Relaxed structures: Pnma Ca2Si(100) on Fd-3m Si(111)

3 cells of Ca2Si(100) on 10 of Si(111), with [011] along [2-31]; the film is strained by +3.1% and −4.5% in the plane and +0.6% along its normal. The learned potential PET-MAD placed the film on the substrate, for up to three pairs of terminations. DFT then relaxed up to 6 Å on each side of the interface, with the rest of the substrate held and the rest of the film rigid, and the same atoms of each slab alone.

The interface (72 Ca, 10 H and 196 Si atoms), relaxed in r2SCAN+rVV10:
278
Lattice="-1.9202 9.9774 0 -11.5209 -6.6516 0 0 0 61.44" pbc="T T F"
H -11.509 -6.646 6.953
H -9.589 -3.32 6.953
H -5.749 -3.32 6.953
H -11.509 0.006 6.953
H -7.669 0.006 6.953
H -3.829 0.006 6.953
H -9.589 3.332 6.953
H -5.749 3.332 6.953
H -1.909 3.332 6.953
H -3.829 6.657 6.953
Si -11.512 -6.648 8.447
Si -9.592 -3.322 8.447
Si -5.752 -3.322 8.447
Si -11.512 0.004 8.447
Si -7.672 0.004 8.447
Si -3.832 0.004 8.447
Si -9.592 3.33 8.447
Si -5.752 3.33 8.447
Si -1.911 3.33 8.447
Si -3.832 6.656 8.447
Si -11.513 -2.215 9.203
Si -7.673 -2.215 9.203
Si -9.593 1.111 9.203
Si -5.753 1.111 9.203
Si -1.913 1.111 9.203
Si -11.513 4.437 9.203
Si -7.673 4.437 9.203
Si -3.833 4.437 9.203
Si -5.753 7.763 9.203
Si -1.913 7.763 9.203
Si -11.512 -2.214 11.552
Si -7.671 -2.214 11.552
Si -9.591 1.112 11.552
Si -5.751 1.112 11.552
Si -1.911 1.112 11.552
Si -11.512 4.438 11.552
Si -7.671 4.438 11.552
Si -3.831 4.438 11.552
Si -5.751 7.764 11.552
Si -1.911 7.764 11.552
Si -11.511 -4.431 12.332
Si -9.591 -1.106 12.332
Si -5.751 -1.106 12.332
Si -11.511 2.22 12.332
Si -7.671 2.22 12.332
Si -3.831 2.22 12.332
Si -9.591 5.546 12.332
Si -5.751 5.546 12.332
Si -1.911 5.546 12.332
Si -3.831 8.872 12.332
Si -11.521 -4.434 14.678
Si -7.681 -4.434 14.678
Si -9.601 -1.109 14.678
Si -5.76 -1.109 14.678
Si -1.92 -1.109 14.678
Si -11.521 2.217 14.678
Si -7.681 2.217 14.678
Si -3.84 2.217 14.678
Si -5.76 5.543 14.678
Si -1.92 5.543 14.678
Si -9.601 -3.326 15.462
Si -5.76 -3.326 15.462
Si -11.521 0 15.462
Si -7.681 0 15.462
Si -3.84 0 15.462
Si 0 0 15.462
Si -9.601 3.326 15.462
Si -5.76 3.326 15.462
Si -1.92 3.326 15.462
Si -3.84 6.652 15.462
Si -9.601 -3.326 17.814
Si -5.76 -3.326 17.814
Si -11.521 0 17.814
Si -7.681 0 17.814
Si -3.84 0 17.814
Si 0 0 17.814
Si -9.601 3.326 17.814
Si -5.76 3.326 17.814
Si -1.92 3.326 17.814
Si -3.84 6.652 17.814
Si -9.601 -5.543 18.598
Si -11.521 -2.217 18.598
Si -7.681 -2.217 18.598
Si -3.84 -2.217 18.598
Si -9.601 1.109 18.598
Si -5.76 1.109 18.598
Si -1.92 1.109 18.598
Si -7.681 4.434 18.598
Si -3.84 4.434 18.598
Si -1.92 7.76 18.598
Si -9.601 -5.543 20.95
Si -11.521 -2.217 20.95
Si -7.681 -2.217 20.95
Si -3.84 -2.217 20.95
Si -9.601 1.109 20.95
Si -5.76 1.109 20.95
Si -1.92 1.109 20.95
Si -7.681 4.434 20.95
Si -3.84 4.434 20.95
Si -1.92 7.76 20.95
Si -11.521 -4.434 21.733
Si -7.681 -4.434 21.733
Si -9.601 -1.109 21.733
Si -5.76 -1.109 21.733
Si -1.92 -1.109 21.733
Si -11.521 2.217 21.733
Si -7.681 2.217 21.733
Si -3.84 2.217 21.733
Si -5.76 5.543 21.733
Si -1.92 5.543 21.733
Si -11.521 -4.434 24.085
Si -7.681 -4.434 24.085
Si -9.601 -1.109 24.085
Si -5.76 -1.109 24.085
Si -1.92 -1.109 24.085
Si -11.521 2.217 24.085
Si -7.681 2.217 24.085
Si -3.84 2.217 24.085
Si -5.76 5.543 24.085
Si -1.92 5.543 24.085
Si -9.601 -3.326 24.869
Si -5.76 -3.326 24.869
Si -11.521 0 24.869
Si -7.681 0 24.869
Si -3.84 0 24.869
Si 0 0 24.869
Si -9.601 3.326 24.869
Si -5.76 3.326 24.869
Si -1.92 3.326 24.869
Si -3.84 6.652 24.869
Si -9.601 -3.34 27.237
Si -7.715 0.013 27.236
Si -3.857 0.015 27.193
Si -9.615 3.32 27.226
Si -5.767 3.335 27.201
Si -1.905 3.298 27.189
Si -7.65 6.614 27.227
Si -3.795 6.69 27.209
Si -11.499 -6.635 27.252
Si -11.547 0.02 27.262
Si -7.65 -2.237 27.936
Si -3.811 -2.195 27.936
Si -3.814 4.445 27.871
Si -11.536 -2.224 27.984
Si -5.784 1.125 27.965
Si -1.935 1.084 27.993
Si -7.694 4.381 28.042
Si -9.636 1.133 28.076
Si -11.487 4.438 28.106
Si -1.921 7.812 28.118
Si -3.813 4.494 30.165
Si -11.613 -2.278 30.31
Si -7.554 -2.232 30.253
Si -3.802 -2.136 30.253
Si -5.779 1.137 30.301
Si -2.033 1.056 30.34
Si -7.609 4.312 30.417
Si -9.686 1.126 30.465
Si -11.458 4.455 30.52
Si -1.98 7.881 30.526
Si -9.57 -1.196 30.88
Si -5.695 5.596 30.911
Si -5.689 -1.049 31.128
Si -3.889 2.336 31.051
Si -11.666 -4.542 31.19
Si -2.031 5.615 31.155
Si -7.701 2.006 31.415
Si -9.308 5.607 31.363
Si -2.02 -1.036 31.475
Si -11.601 2.303 31.53
Ca -9.68 -3.479 32.707
Ca -11.39 -0.337 32.808
Ca -5.883 3.795 33.031
Ca -2.13 3.538 33.126
Ca -6.174 7.27 33.131
Ca -7.787 -1.143 33.168
Ca -4.591 0.89 33.429
Si -6.858 -3.868 33.886
Si -2.328 -0.837 33.93
Si -7.478 1.529 33.854
Si -12.002 2.143 33.994
Ca -9.498 3.399 34.281
Ca -11.74 -5.503 34.398
Si -11.13 -2.448 34.815
Ca -2.736 6.905 35.209
Si -4.228 3.452 35.439
Ca -5.829 -1.419 36.016
Ca -10.218 -0.008 35.971
Ca -6.589 5.001 36.248
Ca -8.965 -3.822 36.252
Ca -1.665 3.759 36.643
Ca -2.77 0.365 36.72
Ca -7.154 1.721 36.761
Ca -11.923 2.702 37.016
Si -9.131 3.798 37.709
Si -4.548 2.702 37.787
Si -11.691 -5.12 37.94
Si -8.172 -1.175 37.911
Si -12.652 -0.066 37.911
Si -5.611 7.694 37.911
Ca -6.368 -3.371 38.624
Ca -10.848 -2.262 38.624
Ca -3.808 5.498 38.624
Ca -5.333 0.127 39.64
Ca -9.814 1.236 39.64
Ca -2.773 8.996 39.64
Ca -9.257 -5.034 39.953
Ca -2.217 2.726 39.953
Ca -6.697 3.834 39.953
Ca -8.223 -1.536 40.968
Ca -12.704 -0.427 40.968
Ca -5.663 7.333 40.968
Si -10.897 -2.622 41.681
Si -2.896 0.149 41.729
Si -7.376 1.257 41.729
Si -11.857 2.366 41.729
Si -3.856 5.138 41.681
Si -8.336 6.246 41.681
Ca -11.744 -5.416 42.444
Ca -4.703 2.345 42.444
Ca -9.184 3.453 42.444
Ca -5.736 -1.154 43.459
Ca -10.217 -0.046 43.459
Ca -3.176 7.714 43.459
Ca -8.854 -3.754 43.772
Ca -1.814 4.007 43.772
Ca -6.294 5.115 43.772
Ca -2.847 0.508 44.786
Ca -7.328 1.616 44.786
Ca -11.808 2.725 44.786
Si -11.693 -5.057 45.5
Si -8.172 -1.175 45.547
Si -12.652 -0.066 45.547
Si -4.652 2.704 45.5
Si -9.133 3.812 45.5
Si -5.611 7.694 45.547
Ca -6.368 -3.371 46.26
Ca -10.848 -2.262 46.26
Ca -3.808 5.498 46.26
Ca -5.333 0.127 47.276
Ca -9.814 1.236 47.276
Ca -2.773 8.996 47.276
Ca -9.257 -5.034 47.589
Ca -2.217 2.726 47.589
Ca -6.697 3.834 47.589
Ca -8.223 -1.536 48.604
Ca -12.704 -0.427 48.604
Ca -5.663 7.333 48.604
Si -10.897 -2.622 49.317
Si -3.856 5.138 49.317
Si -8.336 6.246 49.317
Si -2.896 0.149 49.365
Si -7.376 1.257 49.365
Si -11.857 2.366 49.365
Ca -11.748 -5.408 50.041
Ca -4.707 2.352 50.041
Ca -9.188 3.46 50.041
Ca -5.73 -1.14 51.107
Ca -10.21 -0.032 51.107
Ca -3.17 7.728 51.107
Ca -8.83 -3.749 51.47
Ca -1.79 4.011 51.47
Ca -6.27 5.12 51.47
Ca -2.828 0.677 52.346
Ca -7.308 1.785 52.346
Ca -11.788 2.894 52.346
Si -11.723 -4.991 53.035
Si -4.682 2.769 53.035
Si -9.162 3.877 53.035
Si -8.085 -1.06 53.405
Si -12.565 0.048 53.405
Si -5.524 7.808 53.405
Ca -6.363 -3.494 54.097
Ca -10.844 -2.386 54.097
Ca -3.803 5.374 54.097
Ca -5.381 0.056 54.55
Ca -9.861 1.165 54.55
Ca -2.821 8.925 54.55

The strained slab of Pnma Ca2Si(100) alone (72 Ca and 36 Si atoms), relaxed in r2SCAN+rVV10:
108
Lattice="-1.9202 9.9774 0 -11.5209 -6.6516 0 0 0 35.84" pbc="T T F"
Ca -9.171 -4.893 6.965
Ca -2.13 2.868 6.965
Ca -6.611 3.976 6.965
Ca -8.204 -1.336 7.383
Ca -12.684 -0.227 7.384
Ca -5.643 7.533 7.383
Si -10.951 -2.677 8.115
Si -3.91 5.083 8.115
Si -8.391 6.192 8.116
Si -2.839 0.137 8.509
Si -7.319 1.245 8.509
Si -11.799 2.354 8.509
Ca -0.216 1.118 9.156
Ca -4.696 2.226 9.156
Ca -9.176 3.335 9.156
Ca -5.731 -1.119 10.022
Ca -10.21 -0.01 10.022
Ca -3.17 7.75 10.022
Ca -8.826 -3.708 10.426
Ca -1.785 4.052 10.426
Ca -6.265 5.161 10.425
Ca -2.817 0.543 11.475
Ca -7.297 1.651 11.476
Ca -11.778 2.76 11.475
Si -11.658 -4.977 12.182
Si -8.151 -1.134 12.203
Si -12.631 -0.026 12.203
Si -4.617 2.783 12.182
Si -9.098 3.891 12.183
Si -5.591 7.735 12.203
Ca -6.347 -3.33 12.917
Ca -10.827 -2.221 12.917
Ca -3.787 5.539 12.917
Ca -5.313 0.168 13.932
Ca -9.793 1.277 13.932
Ca -2.752 9.037 13.932
Ca -9.236 -4.994 14.245
Ca -2.196 2.766 14.245
Ca -6.676 3.875 14.245
Ca -8.202 -1.495 15.261
Ca -12.683 -0.386 15.261
Ca -5.642 7.374 15.261
Si -6.396 -3.69 15.974
Si -10.876 -2.582 15.974
Si -2.875 0.19 16.022
Si -7.356 1.298 16.022
Si -11.836 2.407 16.022
Si -3.835 5.179 15.974
Ca -11.723 -5.375 16.736
Ca -4.682 2.385 16.736
Ca -9.163 3.494 16.736
Ca -5.715 -1.114 17.751
Ca -10.196 -0.005 17.751
Ca -3.155 7.755 17.751
Ca -8.834 -3.713 18.065
Ca -1.793 4.047 18.065
Ca -6.273 5.156 18.065
Ca -2.826 0.548 19.078
Ca -7.307 1.657 19.078
Ca -11.787 2.766 19.078
Si -11.672 -5.016 19.793
Si -8.151 -1.134 19.84
Si -12.631 -0.026 19.84
Si -4.631 2.744 19.793
Si -9.112 3.853 19.793
Si -5.591 7.735 19.84
Ca -6.347 -3.33 20.553
Ca -10.827 -2.221 20.553
Ca -3.787 5.539 20.553
Ca -5.313 0.168 21.569
Ca -9.793 1.277 21.569
Ca -2.752 9.037 21.569
Ca -9.236 -4.994 21.881
Ca -2.196 2.766 21.881
Ca -6.676 3.875 21.881
Ca -8.202 -1.495 22.897
Ca -12.683 -0.386 22.897
Ca -5.642 7.374 22.897
Si -6.396 -3.69 23.61
Si -10.876 -2.582 23.61
Si -3.835 5.179 23.61
Si -2.875 0.19 23.658
Si -7.356 1.298 23.658
Si -11.836 2.407 23.658
Ca -11.727 -5.368 24.334
Ca -4.686 2.393 24.334
Ca -9.167 3.501 24.334
Ca -5.709 -1.1 25.399
Ca -10.19 0.009 25.399
Ca -3.149 7.769 25.399
Ca -8.809 -3.708 25.762
Ca -1.769 4.052 25.762
Ca -6.249 5.161 25.762
Ca -2.807 0.718 26.638
Ca -7.287 1.826 26.638
Ca -11.768 2.935 26.638
Si -11.702 -4.951 27.328
Si -4.661 2.81 27.328
Si -9.142 3.918 27.328
Si -8.064 -1.02 27.698
Si -12.544 0.089 27.698
Si -5.504 7.849 27.698
Ca -6.342 -3.453 28.389
Ca -10.823 -2.345 28.389
Ca -3.782 5.415 28.389
Ca -5.36 0.097 28.842
Ca -9.84 1.205 28.842
Ca -2.8 8.966 28.842
